Relaxed structures from a DFT study of interstitial H at the I1 stacking fault on (0001) in InN (P63mc)

They can include metastable forms and reference structures, such as a clean host or a free molecule. Learned potentials proposed many of the starting structures, and made any amorphous part.

A guest at one site (HIn108N108, charge +1), relaxed in r2SCAN:
217
Lattice="10.6427 -6.1446 0 0 12.2892 0 -1.7738 1.0241 25.7689" pbc="T T T"
In 5.324 -3.072 -0.002
In 8.871 -3.073 0
In 0.002 0.001 -0.001
In 3.549 0.001 0
In 1.776 3.073 0.001
In 5.322 3.073 0
In 8.87 3.073 -0.001
In 0.003 6.144 0
In 3.549 6.143 0
In 7.096 6.144 -0.001
In 1.775 9.218 -0.002
N 5.324 -3.067 2.165
N 8.871 -3.069 2.168
N 0.002 0.005 2.167
N 3.549 0.005 2.167
N 7.096 0.005 2.164
N 1.776 3.077 2.169
N 5.322 3.076 2.167
N 8.869 3.077 2.166
N 0.003 6.149 2.168
N 3.549 6.148 2.168
N 7.097 6.149 2.166
N 1.775 9.222 2.165
In 7.097 -4.092 2.854
In 1.775 -1.019 2.854
In 5.323 -1.019 2.854
In 8.869 -1.02 2.851
In 0.002 2.053 2.857
In 3.549 2.053 2.857
In 7.097 2.052 2.854
In 1.776 5.125 2.857
In 5.324 5.125 2.852
In 8.871 5.125 2.854
In 0.001 8.199 2.852
In 3.55 8.199 2.851
N 7.097 -4.088 5.025
N 1.776 -1.015 5.024
N 5.323 -1.015 5.024
N 8.868 -1.016 5.02
N 0.003 2.057 5.029
N 3.549 2.057 5.029
N 7.097 2.056 5.025
N 1.776 5.13 5.029
N 5.326 5.128 5.021
N 8.871 5.129 5.024
N 0.001 8.205 5.021
N 3.551 8.205 5.021
In 5.324 -3.063 5.709
In 8.869 -3.062 5.707
In 0.002 0.007 5.708
In 3.55 0.007 5.708
In 7.097 0.008 5.709
In 1.776 3.082 5.714
In 5.325 3.082 5.707
In 8.87 3.082 5.709
In -0.004 6.157 5.7
In 3.555 6.157 5.7
In 7.097 6.153 5.709
In 1.776 9.225 5.706
N 5.326 -3.059 7.882
N 8.869 -3.059 7.88
N 0.002 0.009 7.882
N 3.549 0.009 7.882
N 7.097 0.011 7.882
N 1.776 3.09 7.894
N 5.325 3.086 7.88
N 8.867 3.086 7.882
N -0.01 6.165 7.87
N 3.561 6.165 7.87
N 7.097 6.155 7.882
N 1.776 9.228 7.879
In 1.776 5.159 8.528
In 7.098 -4.087 8.563
In 1.776 -1.015 8.561
In 5.325 -1.012 8.564
In 8.87 -1.012 8.566
In -0.005 2.057 8.553
In 3.556 2.057 8.553
In 7.096 2.058 8.563
In 5.324 5.133 8.566
In 8.869 5.132 8.564
In 0 8.21 8.561
In 3.551 8.21 8.561
N 7.104 -4.089 10.736
N 1.776 -1.014 10.74
N 5.321 -1.009 10.741
N 8.871 -1.013 10.743
N 0.003 2.06 10.737
N 3.549 2.06 10.737
N 7.091 2.055 10.737
N 5.323 5.131 10.743
N 8.873 5.136 10.741
N 1.776 5.189 10.695
N -0.001 8.217 10.736
N 3.553 8.217 10.736
In 1.776 3.139 11.292
In 5.333 -3.061 11.413
In 8.87 -3.062 11.427
In 0.007 0.01 11.412
In 3.544 0.01 11.412
In 7.095 0.01 11.43
In 5.324 3.083 11.427
In 8.861 3.084 11.413
In -0.005 6.173 11.42
In 3.556 6.172 11.42
In 7.099 6.154 11.43
In 1.776 9.228 11.427
N 1.774 3.378 13.475
N 5.363 -3.095 13.592
N 8.875 -3.081 13.61
N 3.584 -0.057 13.605
N 7.081 -0.007 13.611
N 5.318 3.063 13.61
N 8.831 3.051 13.592
N 7.113 6.137 13.611
N -0.013 6.185 13.6
N 3.564 6.184 13.6
N 1.776 9.223 13.614
N -0.032 12.233 13.605
H 1.767 2.39 13.714
In 8.869 -5.12 14.33
In 7.103 -2.05 14.316
In 5.325 1.025 14.33
In 8.844 1.02 14.313
In 7.09 4.095 14.316
In -0.066 4.166 14.32
In 3.616 4.164 14.32
In 1.776 7.168 14.312
In 5.349 7.164 14.313
In -0.052 10.149 14.312
In 3.603 10.149 14.312
In 1.777 0.469 14.517
N 7.098 -2.056 16.483
N 5.323 1.017 16.492
N 8.871 1.015 16.48
N 0.001 4.088 16.474
N 3.549 4.087 16.474
N 7.095 4.088 16.483
N 1.775 7.163 16.479
N 5.322 7.16 16.48
N 8.87 7.161 16.492
N -0.002 10.233 16.479
N 3.552 10.233 16.479
N 1.775 0.973 16.551
In 8.869 -3.079 17.19
In 3.595 -0.03 17.243
In 7.103 -0.009 17.188
In 1.775 3.067 17.164
In 5.324 3.066 17.19
In 8.864 3.059 17.191
In 0.004 6.142 17.185
In 3.547 6.142 17.185
In 7.09 6.135 17.188
In 1.775 9.209 17.186
In 5.33 9.203 17.191
In -0.044 12.26 17.243
N 1.775 3.058 19.327
N 0.003 6.136 19.346
N 3.548 6.136 19.346
N 1.775 9.211 19.348
N 8.871 -3.079 19.35
N 3.556 -0.012 19.385
N 7.098 -0.007 19.35
N 5.322 3.065 19.351
N 8.87 3.064 19.352
N 7.096 6.137 19.35
N 5.323 9.208 19.352
N -0.005 12.277 19.384
In 0.005 4.087 20.044
In 3.545 4.087 20.044
In 1.775 7.16 20.048
In 7.097 -2.054 20.052
In 1.775 1.019 20.056
In 5.334 1.022 20.064
In 8.872 1.014 20.05
In 7.097 4.09 20.052
In 5.321 7.159 20.05
In 8.86 7.167 20.063
In 0.001 10.222 20.065
In 3.55 10.222 20.065
N 7.097 -2.052 22.214
N 1.775 1.022 22.216
N 5.325 1.021 22.223
N 8.871 1.019 22.213
N 0.004 4.092 22.208
N 3.547 4.092 22.208
N 7.097 4.093 22.214
N 1.775 7.165 22.211
N 5.322 7.164 22.213
N 8.868 7.166 22.222
N 0.002 10.234 22.224
N 3.549 10.234 22.224
In 8.872 -3.073 22.912
In 3.549 -0.004 22.911
In 7.099 -0.005 22.914
In 1.775 3.07 22.913
In 5.321 3.072 22.911
In 8.868 3.066 22.913
In 0.003 6.14 22.908
In 3.548 6.14 22.908
In 7.095 6.14 22.913
In 1.776 9.209 22.917
In 5.326 9.211 22.913
In 0.001 12.286 22.911
N 5.324 -3.072 25.077
N 8.872 -3.071 25.076
N 0.002 0.001 25.076
N 3.549 0.001 25.076
N 7.098 0 25.078
N 1.775 3.073 25.077
N 5.322 3.074 25.075
N 8.87 3.072 25.078
N 0.002 6.144 25.074
N 3.549 6.144 25.074
N 7.097 6.145 25.077
N 1.776 9.216 25.08
In 5.323 1.025 25.766

A guest at one site (HIn108N108, charge +1), relaxed in r2SCAN:
217
Lattice="10.6427 -6.1446 0 0 12.2892 0 -1.7738 1.0241 25.7689" pbc="T T T"
In 5.324 -3.07 -0.002
In 8.871 -3.07 0.002
In 0.002 0.002 0.001
In 3.549 0.002 0
In 7.097 0.001 -0.002
In 1.776 3.075 0.001
In 5.322 3.075 -0.002
In 8.871 3.075 0.002
In 0.002 6.146 0.001
In 3.549 6.146 0.002
In 7.098 6.146 0.001
In 1.775 9.22 -0.002
N 5.324 -3.07 2.165
N 8.872 -3.071 2.169
N 0.002 0.002 2.169
N 3.549 0.002 2.169
N 7.097 0.001 2.165
N 1.776 3.074 2.169
N 5.322 3.074 2.165
N 8.871 3.075 2.168
N 0.003 6.147 2.167
N 3.549 6.146 2.168
N 7.098 6.146 2.167
N 1.776 9.22 2.165
In 7.096 2.05 2.849
In 3.55 8.196 2.849
In 7.097 -4.094 2.85
In 1.776 -1.022 2.855
In 5.324 -1.022 2.853
In 8.871 -1.022 2.85
In 0.003 2.05 2.856
In 3.55 2.05 2.855
In 1.776 5.122 2.855
In 5.323 5.122 2.85
In 8.871 5.123 2.855
In 0.003 8.195 2.85
N 7.098 -4.094 5.019
N 1.776 -1.022 5.028
N 5.325 -1.023 5.025
N 8.872 -1.023 5.019
N 0.002 2.05 5.028
N 3.55 2.05 5.028
N 7.096 2.05 5.018
N 1.776 5.124 5.026
N 5.323 5.122 5.019
N 8.87 5.122 5.026
N 0.003 8.196 5.019
N 3.549 8.196 5.018
In 5.324 -3.074 5.701
In 8.868 -3.069 5.704
In 0.001 0.001 5.707
In 3.552 0.001 5.706
In 7.101 0.003 5.701
In 1.776 3.076 5.707
In 5.326 3.076 5.704
In 8.87 3.07 5.701
In -0.001 6.149 5.702
In 3.553 6.149 5.701
In 7.094 6.148 5.702
In 1.776 9.216 5.704
N 8.867 -3.068 7.878
N 3.556 -0.001 7.885
N 7.106 0.004 7.872
N 1.776 3.081 7.885
N 5.328 3.077 7.878
N 8.868 3.066 7.872
N 7.088 6.148 7.873
N -0.004 6.153 7.873
N 3.556 6.154 7.872
N 1.776 9.214 7.878
N 5.326 9.21 7.872
N -0.004 12.288 7.885
In 5.342 -1.032 8.537
In -0.003 2.053 8.546
In 3.555 2.053 8.546
In 1.776 5.143 8.537
In 8.853 5.112 8.536
In 1.776 11.261 8.546
In 7.098 -4.098 8.564
In 8.875 -1.021 8.564
In 7.096 2.047 8.564
In 5.32 5.123 8.564
In 0 8.197 8.564
In 3.552 8.197 8.564
N 7.104 -4.101 10.739
N 1.776 -1.019 10.73
N 5.363 -1.045 10.71
N 8.881 -1.024 10.739
N 0.005 2.049 10.73
N 3.548 2.049 10.73
N 7.091 2.043 10.739
N 5.314 5.12 10.739
N 8.832 5.1 10.71
N 1.776 5.168 10.71
N 0 8.205 10.739
N 3.553 8.204 10.739
In 3.6 -0.027 11.329
In 1.776 3.132 11.328
In -0.048 12.262 11.328
In 5.333 -3.08 11.431
In 8.872 -3.071 11.429
In 7.111 -0.001 11.432
In 5.323 3.074 11.429
In 8.862 3.064 11.431
In 7.084 6.143 11.431
In -0.002 6.16 11.431
In 3.554 6.16 11.432
In 1.776 9.219 11.429
N -0.033 12.271 13.55
N 5.325 -3.068 13.61
N 8.874 -3.072 13.609
N 3.585 -0.018 13.55
N 7.096 0 13.61
N 1.776 3.115 13.55
N 5.32 3.072 13.609
N 8.87 3.076 13.61
N 0.005 6.147 13.61
N 3.547 6.147 13.61
N 7.098 6.144 13.61
N 1.776 9.222 13.609
In 1.776 1.026 13.721
In 8.861 -5.112 14.311
In 7.098 -2.047 14.313
In 5.333 1.032 14.311
In 8.871 1.026 14.309
In -0.008 4.104 14.311
In 3.56 4.104 14.311
In 7.096 4.098 14.313
In 1.776 7.172 14.314
In 5.323 7.171 14.309
In 0.003 10.231 14.311
In 3.549 10.232 14.311
H 1.776 1.026 15.793
N 8.871 -5.121 16.478
N 3.551 -2.045 16.478
N 7.101 -2.049 16.482
N 5.323 1.024 16.478
N 8.871 1.026 16.475
N 0.004 4.099 16.478
N 3.547 4.099 16.478
N 7.093 4.096 16.482
N 1.776 7.175 16.482
N 5.323 7.171 16.475
N 0 10.245 16.478
N 1.776 1.026 16.809
In 5.33 -3.077 17.18
In 8.873 -3.071 17.186
In 7.106 0 17.18
In 5.322 3.073 17.187
In 8.864 3.068 17.18
In 7.088 6.144 17.18
In -0.001 6.156 17.18
In 3.552 6.156 17.18
In 1.776 9.221 17.187
In 3.625 -0.042 17.256
In 1.776 3.162 17.256
In -0.074 12.248 17.256
N 5.323 -3.071 19.345
N 7.097 0.003 19.345
N 8.872 3.074 19.345
N 0.001 6.146 19.345
N 3.55 6.146 19.345
N 7.097 6.148 19.345
N 8.872 -3.071 19.35
N 3.562 -0.005 19.399
N 1.776 3.089 19.398
N 5.322 3.074 19.35
N 1.776 9.22 19.35
N -0.01 12.284 19.398
In 7.095 -2.045 20.046
In 8.871 1.026 20.047
In 7.099 4.1 20.046
In 1.776 7.168 20.046
In 5.323 7.171 20.047
In 8.858 -5.113 20.07
In 1.776 1.026 20.062
In 5.337 1.032 20.07
In -0.01 4.107 20.07
In 3.561 4.107 20.07
In 0 10.229 20.07
In 3.551 10.229 20.07
N 8.867 -5.116 22.228
N 7.097 -2.046 22.211
N 1.775 1.026 22.223
N 5.328 1.028 22.228
N 8.871 1.026 22.211
N -0.002 4.101 22.228
N 3.553 4.101 22.229
N 7.098 4.099 22.211
N 1.776 7.17 22.211
N 5.323 7.171 22.211
N 0.002 10.238 22.229
N 3.55 10.238 22.228
In 5.327 -3.072 22.914
In 8.867 -3.068 22.919
In 0.001 0.002 22.913
In 3.551 0.002 22.913
In 7.101 0 22.914
In 1.775 3.076 22.913
In 5.328 3.077 22.919
In 8.867 3.072 22.914
In 7.094 6.145 22.914
In 0.002 6.151 22.914
In 3.55 6.151 22.914
In 1.776 9.214 22.919
N 5.325 -3.071 25.078
N 8.871 -3.07 25.083
N 0.002 0.003 25.078
N 3.549 0.002 25.078
N 7.099 0.001 25.078
N 1.775 3.075 25.078
N 5.325 3.075 25.082
N 8.87 3.074 25.078
N 0.002 6.148 25.078
N 3.55 6.148 25.078
N 7.097 6.146 25.078
N 1.776 9.218 25.082

A guest at one site (HIn108N108, charge +1), relaxed in r2SCAN:
217
Lattice="10.6427 -6.1446 0 0 12.2892 0 -1.7738 1.0241 25.7689" pbc="T T T"
In 5.321 -3.07 0.004
In 8.865 -3.072 0.006
In 3.546 0 0.006
In 7.091 0 0.001
In 10.64 -0.004 0.006
In 1.775 3.072 0.005
In 5.318 3.07 0.001
In 8.863 3.07 0.01
In 3.545 6.141 0.007
In 7.09 6.145 0.006
In 10.64 6.144 0.004
In 1.771 9.216 0.004
N 5.323 -3.07 2.169
N 8.869 -3.071 2.17
N 0 0.001 2.169
N 3.548 0.001 2.17
N 7.095 0.001 2.166
N 1.775 3.073 2.17
N 5.321 3.073 2.166
N 8.868 3.073 2.172
N 0 6.145 2.17
N 3.548 6.145 2.171
N 7.095 6.146 2.17
N 1.774 9.218 2.168
In 7.096 -4.096 2.861
In 1.774 -1.023 2.861
In 5.323 -1.022 2.862
In 8.868 -1.023 2.86
In 0.001 2.049 2.86
In 3.549 2.049 2.862
In 7.095 2.049 2.861
In 1.775 5.121 2.862
In 5.322 5.12 2.861
In 8.869 5.122 2.861
In 0.001 8.194 2.86
In 3.548 8.194 2.858
N 7.1 -4.095 5.028
N 1.777 -1.021 5.028
N 5.326 -1.021 5.029
N 8.873 -1.022 5.027
N 0.004 2.051 5.028
N 3.552 2.051 5.029
N 7.099 2.052 5.028
N 1.778 5.124 5.03
N 5.326 5.123 5.028
N 8.873 5.124 5.029
N 0.003 8.197 5.027
N 3.551 8.196 5.026
In 5.326 -3.071 5.714
In 8.872 -3.07 5.715
In 0.003 0.003 5.717
In 3.551 0.002 5.715
In 7.101 0.004 5.715
In 1.777 3.075 5.715
In 5.326 3.076 5.716
In 8.873 3.076 5.717
In 0.002 6.149 5.714
In 3.553 6.149 5.713
In 7.1 6.147 5.718
In 1.777 9.219 5.715
N 5.33 -3.071 7.883
N 8.875 -3.068 7.886
N 0.006 0.004 7.888
N 3.555 0.003 7.886
N 7.106 0.006 7.884
N 1.779 3.078 7.886
N 5.33 3.078 7.885
N 8.875 3.078 7.888
N 7.103 6.148 7.889
N 0.004 6.152 7.883
N 3.558 6.152 7.883
N 1.78 9.221 7.885
In 7.103 -4.093 8.572
In 1.78 -1.021 8.569
In 5.334 -1.022 8.558
In 8.878 -1.021 8.57
In 0.005 2.053 8.569
In 3.556 2.054 8.563
In 7.103 2.053 8.572
In 1.781 5.131 8.558
In 5.328 5.126 8.572
In 8.876 5.125 8.574
In 0.006 8.199 8.572
In 3.554 8.199 8.57
N 7.106 -4.093 10.746
N 1.783 -1.017 10.743
N 5.343 -1.024 10.727
N 8.883 -1.022 10.743
N 0.01 2.054 10.744
N 3.559 2.055 10.736
N 7.104 2.053 10.745
N 1.784 5.14 10.727
N 5.329 5.127 10.745
N 0.008 8.201 10.746
N 3.556 8.205 10.743
N 8.878 5.127 10.75
In 5.333 -3.065 11.426
In 8.878 -3.068 11.431
In 0.01 0.006 11.425
In 3.573 0 11.398
In 7.109 0.002 11.424
In 1.786 3.096 11.398
In 5.33 3.078 11.429
In 8.876 3.077 11.432
In 7.102 6.149 11.432
In 0.011 6.152 11.426
In 3.555 6.156 11.424
In 1.782 9.224 11.431
N 5.331 -3.061 13.607
N 8.88 -3.074 13.617
N 0.027 0.016 13.625
N 3.59 -0.004 13.576
N 7.112 -0.003 13.603
N 1.791 3.112 13.576
N 5.332 3.079 13.611
N 8.878 3.079 13.617
N 0.014 6.148 13.607
N 7.105 6.15 13.617
N 3.553 6.162 13.603
N 1.778 9.228 13.617
In 1.832 1.058 14.174
In 8.881 -5.119 14.294
In 3.556 -2.041 14.295
In 7.105 -2.047 14.303
In 5.348 1.029 14.294
In 8.882 1.021 14.287
In 0.01 4.102 14.295
In 3.565 4.118 14.294
In 7.103 4.101 14.305
In 1.779 7.178 14.303
In 5.325 7.182 14.287
In 0.007 10.251 14.294
N 2.037 1.177 16.352
N 7.098 -2.065 16.478
N 5.364 1.031 16.468
N 8.871 0.98 16.459
N -0.002 4.089 16.473
N 3.575 4.131 16.468
N 7.102 4.101 16.484
N 1.761 7.18 16.478
N 5.284 7.193 16.459
N 8.806 7.171 16.478
N -0.03 10.185 16.478
N 3.54 10.244 16.473
H 1.18 0.686 16.589
In 5.319 -3.065 17.176
In 8.872 -3.067 17.19
In 3.642 -0.023 17.185
In 7.106 -0.024 17.175
In 8.818 2.982 17.175
In 5.321 3.073 17.171
In 1.801 3.168 17.185
In 0.004 6.14 17.176
In 6.991 6.147 17.175
In 3.532 6.167 17.175
In 1.779 9.217 17.19
In -0.478 12.013 17.388
N 3.542 -0.003 19.338
N 7.089 -0.002 19.342
N 1.767 3.07 19.338
N 5.318 3.071 19.339
N 8.865 3.067 19.342
N -0.005 6.141 19.343
N 3.542 6.141 19.342
N 7.088 6.145 19.341
N 5.315 9.216 19.343
N 8.864 -3.073 19.353
N 1.77 9.214 19.353
N -0.042 12.266 19.419
In 7.085 -2.046 20.049
In 1.772 1.024 20.029
In 5.32 1.027 20.047
In 3.549 4.095 20.047
In 7.089 4.093 20.047
In 1.77 7.16 20.049
In 8.821 -5.093 20.106
In 8.862 1.012 20.052
In -0.005 4.097 20.052
In 5.307 7.17 20.052
In 0 10.186 20.106
In 3.545 10.237 20.052
N 7.09 -2.05 22.211
N 1.763 1.019 22.191
N 5.314 1.022 22.208
N 8.863 1.021 22.213
N -0.005 4.094 22.213
N 3.542 4.092 22.208
N 7.091 4.095 22.209
N 1.769 7.166 22.211
N 5.315 7.166 22.213
N 8.856 7.17 22.247
N -0.006 10.23 22.247
N 3.542 10.239 22.213
In 8.863 -3.062 22.926
In 3.539 0 22.907
In 7.087 -0.002 22.912
In 1.769 3.066 22.907
In 5.315 3.07 22.91
In 8.854 3.064 22.926
In -0.004 6.143 22.914
In 3.541 6.14 22.912
In 7.08 6.137 22.926
In 1.779 9.208 22.926
In 5.317 9.215 22.914
In -0.003 12.288 22.918
N 8.866 -3.07 25.085
N -0.002 0 25.078
N 3.543 0.001 25.07
N 7.091 -0.001 25.075
N 1.771 3.069 25.07
N 5.319 3.071 25.072
N 8.863 3.07 25.085
N -0.002 6.144 25.076
N 3.544 6.143 25.075
N 7.09 6.142 25.085
N 1.774 9.215 25.085
N 5.319 9.216 25.076

A guest at one site (HIn108N108, charge +1), relaxed in r2SCAN:
217
Lattice="10.6427 -6.1446 0 0 12.2892 0 -1.7738 1.0241 25.7689" pbc="T T T"
N 8.848 -3.074 2.152
N 3.54 -0.012 2.154
N 7.084 -0.004 2.158
N 1.761 3.065 2.173
N 5.316 3.069 2.157
N 8.858 3.065 2.158
N -0.014 6.143 2.154
N 3.542 6.141 2.157
N 7.083 6.137 2.16
N 1.765 9.209 2.158
N 5.309 9.211 2.158
N -0.011 12.271 2.152
In 5.314 -1.032 2.841
In 8.857 -1.026 2.838
In -0.03 2.031 2.804
In 3.549 2.034 2.823
In 7.086 2.042 2.843
In 1.763 5.128 2.823
In 5.311 5.114 2.847
In 8.855 5.111 2.84
In -0.01 8.19 2.841
In 3.538 8.188 2.843
In 7.08 8.185 2.84
In 1.766 11.256 2.838
N 5.313 -1.032 5.016
N 8.858 -1.026 5.014
N -0.053 2.017 4.991
N 3.535 2.036 5.007
N 7.08 2.042 5.02
N 1.757 5.114 5.007
N 5.305 5.11 5.025
N 8.853 5.111 5.016
N -0.01 8.188 5.017
N 3.536 8.182 5.02
N 7.08 8.183 5.016
N 1.767 11.256 5.014
In 1.717 3.039 5.535
In 8.842 -3.071 5.687
In 3.54 -0.012 5.698
In 7.083 -0.005 5.704
In 5.308 3.062 5.705
In 8.857 3.065 5.699
In -0.014 6.143 5.698
In 3.532 6.138 5.705
In 7.081 6.136 5.704
In 1.764 9.208 5.704
In 5.309 9.209 5.699
In -0.012 12.264 5.687
H 2.773 3.649 7.467
N 1.933 3.164 7.819
N 8.901 -3.058 7.865
N 0.028 0.02 7.865
N 3.556 -0.043 7.872
N 7.089 0.006 7.878
N 5.3 3.064 7.886
N 8.865 3.093 7.872
N 3.53 6.13 7.886
N 7.092 6.142 7.877
N -0.033 6.173 7.872
N 1.777 9.208 7.878
N 5.338 9.203 7.872
In 7.107 -4.101 8.57
In 5.34 -1.051 8.578
In 8.856 -1.009 8.58
In -0.034 2.028 8.574
In 7.102 2.058 8.572
In 5.319 5.119 8.587
In 8.871 5.133 8.57
In -0.014 8.221 8.578
In 3.56 8.194 8.572
In 1.78 11.245 8.581
In 3.642 1.928 8.664
In 1.717 5.262 8.664
N 7.117 -4.09 10.734
N 1.784 -1.023 10.743
N 5.331 -1.023 10.743
N 8.875 -1.015 10.743
N 0.038 2.071 10.71
N 7.104 2.058 10.739
N 8.885 5.137 10.734
N 0.005 8.201 10.744
N 3.56 8.196 10.739
N 3.563 2.037 10.79
N 1.772 5.14 10.79
N 5.329 5.125 10.75
In 5.337 -3.073 11.445
In 8.884 -3.061 11.44
In 0.017 0.008 11.44
In 7.099 0.01 11.447
In 8.876 3.087 11.445
In 7.108 6.152 11.445
In 1.784 9.216 11.447
In 3.558 -0.023 11.477
In 1.795 3.085 11.464
In 5.343 3.083 11.467
In -0.015 6.165 11.477
In 3.567 6.159 11.466
N 5.332 -3.07 13.614
N 8.883 -3.069 13.606
N 0.009 0.012 13.606
N 3.555 -0.002 13.636
N 7.102 0.006 13.616
N 1.781 3.078 13.624
N 5.33 3.077 13.63
N 8.875 3.082 13.614
N 0.001 6.153 13.636
N 3.555 6.151 13.629
N 7.103 6.15 13.613
N 1.782 9.221 13.616
In 8.876 -5.115 14.319
In 3.557 -2.053 14.329
In 7.106 -2.044 14.317
In 1.781 1.028 14.329
In 5.33 1.027 14.33
In 8.869 1.036 14.329
In 0.006 4.102 14.329
In 3.556 4.102 14.332
In 7.104 4.105 14.327
In 1.78 7.176 14.33
In 5.333 7.174 14.327
In 0.008 10.249 14.317
N 8.873 -5.116 16.483
N 3.552 -2.047 16.491
N 7.101 -2.045 16.482
N 1.777 1.028 16.49
N 5.326 1.027 16.492
N 8.871 1.03 16.491
N 0.003 4.1 16.49
N 3.551 4.1 16.493
N 7.1 4.101 16.489
N 1.777 7.173 16.492
N 5.326 7.172 16.49
N 0.004 10.247 16.482
In 5.328 -3.068 17.184
In 8.872 -3.069 17.184
In 0.003 0.004 17.184
In 3.551 0.002 17.183
In 7.099 0.002 17.185
In 1.777 3.076 17.187
In 5.326 3.076 17.185
In 8.874 3.078 17.184
In 0.002 6.149 17.184
In 3.552 6.149 17.186
In 7.101 6.149 17.184
In 1.776 9.221 17.184
N 5.323 -3.07 19.35
N 0 0.002 19.35
N 3.547 0.002 19.349
N 8.87 3.075 19.35
N 1.773 9.219 19.35
N 8.869 -3.071 19.35
N 7.096 0.001 19.351
N 1.773 3.074 19.352
N 5.322 3.075 19.351
N 0 6.146 19.35
N 3.548 6.147 19.351
N 7.097 6.147 19.35
In 8.869 -5.118 20.044
In 3.548 -2.047 20.04
In 7.096 -2.047 20.044
In 1.774 1.026 20.042
In 5.321 1.026 20.04
In 8.869 1.026 20.041
In 0 4.098 20.043
In 3.547 4.098 20.042
In 7.096 4.098 20.041
In 1.773 7.17 20.042
In 5.322 7.171 20.041
In 0 10.243 20.042
N 7.092 -2.05 22.213
N 1.771 1.024 22.211
N 5.318 1.024 22.208
N 8.866 1.024 22.211
N -0.004 4.096 22.213
N 3.543 4.095 22.211
N 7.091 4.096 22.209
N 1.769 7.168 22.211
N 5.318 7.168 22.209
N 8.865 7.169 22.213
N -0.003 10.24 22.209
N 3.544 10.24 22.208
In 8.866 -3.073 22.901
In 3.545 -0.001 22.896
In 7.091 0 22.895
In 1.77 3.072 22.9
In 5.318 3.071 22.896
In 8.865 3.072 22.897
In -0.004 6.144 22.9
In 3.544 6.144 22.896
In 7.09 6.143 22.897
In 1.77 9.216 22.897
In 5.316 9.215 22.896
In -0.003 12.288 22.896
N 8.862 -3.076 25.076
N 3.542 -0.005 25.067
N 7.087 -0.001 25.067
N 1.766 3.069 25.074
N 5.315 3.069 25.067
N 8.862 3.071 25.068
N -0.007 6.141 25.074
N 3.541 6.142 25.068
N 7.085 6.14 25.068
N 1.767 9.214 25.068
N 5.312 9.212 25.068
N -0.006 12.284 25.067
In 7.082 -2.049 25.746
In 1.768 1.017 25.749
In 8.859 1.023 25.749
In 8.861 7.159 25.746
In 5.313 1.022 25.753
In -0.007 4.093 25.758
In 3.543 4.095 25.751
In 7.087 4.092 25.753
In 1.769 7.167 25.751
In 5.313 7.165 25.754
In -0.007 10.236 25.753
In 3.539 10.237 25.753
